Relaxed structures: Fm-3m PbTe(111) on Fm-3m Na2S(111)

2 cells of PbTe(111) on 2 of Na2S(111), with [10-1] along [10-1]; the film is strained by −0.5% and −0.5% in the plane and +0.7% along its normal. The learned potential PET-MAD placed the film on the substrate, for up to three pairs of terminations. DFT then relaxed up to 6 Å on each side of the interface, with the rest of the substrate held and the rest of the film rigid, and the same atoms of each slab alone.

The interface (20 Na, 12 Pb, 10 S and 12 Te atoms), relaxed in r2SCAN+rVV10:
54
Lattice="4.5791 0 0 0 7.9313 0 0 0 53.76" pbc="T T F"
Na 2.295 1.322 6.675
Na 0.005 5.288 6.675
S 0.008 2.645 7.528
S 2.297 6.611 7.528
Na 0.011 0.006 8.505
Na 2.301 3.972 8.505
Na 4.573 2.64 10.357
Na 2.284 6.606 10.357
S 0 0 11.289
S 2.29 3.966 11.289
Na 2.29 1.322 12.223
Na 0 5.287 12.223
Na 0 0 14.093
Na 2.29 3.966 14.093
S 2.29 1.322 15.027
S 0 5.287 15.027
Na 0 2.644 15.962
Na 2.29 6.609 15.962
Na 2.29 1.322 17.832
Na 0 5.287 17.832
S 2.289 6.594 18.745
S 4.579 2.662 18.768
Na 4.577 0.017 19.656
Na 2.288 3.95 19.732
Na 2.287 6.57 21.522
Na 4.576 2.701 21.595
S 4.572 0.042 22.38
S 2.287 3.954 22.66
Na 2.279 1.131 23.364
Na 0 5.569 23.58
Pb 4.548 2.741 25.151
Te 2.261 1.238 26.6
Te 4.546 5.306 26.678
Pb 2.255 3.975 28.399
Pb 4.544 0.008 28.662
Te 4.546 2.613 30.423
Te 2.257 6.573 30.396
Pb 2.256 1.299 32.287
Pb 4.546 5.265 32.287
Te 2.256 3.943 34.178
Te 4.546 7.909 34.178
Pb 4.546 2.621 36.068
Pb 2.256 6.587 36.068
Te 2.256 1.299 37.959
Te 4.546 5.265 37.959
Pb 2.256 3.943 39.85
Pb 4.546 7.909 39.85
Te 4.546 2.621 41.741
Te 2.256 6.587 41.741
Pb 2.258 1.263 43.48
Pb 4.551 5.198 43.814
Te 2.258 3.952 45.573
Te 4.544 7.908 45.601
Pb 2.252 6.503 47.067

The strained slab of Fm-3m PbTe(111) alone (12 Pb and 12 Te atoms), relaxed in r2SCAN+rVV10:
24
Lattice="4.5791 0 0 0 7.9313 0 0 0 35.84" pbc="T T F"
Pb 4.544 2.712 7.033
Te 2.255 1.252 8.424
Te 4.543 5.291 8.472
Pb 2.253 3.993 10.209
Pb 4.543 7.925 10.533
Te 2.253 6.568 12.246
Te 4.543 2.608 12.275
Pb 2.253 1.294 14.148
Pb 4.542 5.259 14.148
Te 2.253 3.937 16.039
Te 4.542 7.903 16.039
Pb 4.542 2.616 17.93
Pb 2.253 6.581 17.93
Te 2.253 1.294 19.821
Te 4.542 5.259 19.821
Pb 2.253 3.937 21.712
Pb 4.542 7.903 21.712
Te 4.542 2.616 23.602
Te 2.253 6.581 23.602
Pb 2.254 1.257 25.342
Pb 4.547 5.193 25.675
Te 2.254 3.946 27.434
Te 4.541 7.902 27.462
Pb 2.248 6.498 28.929
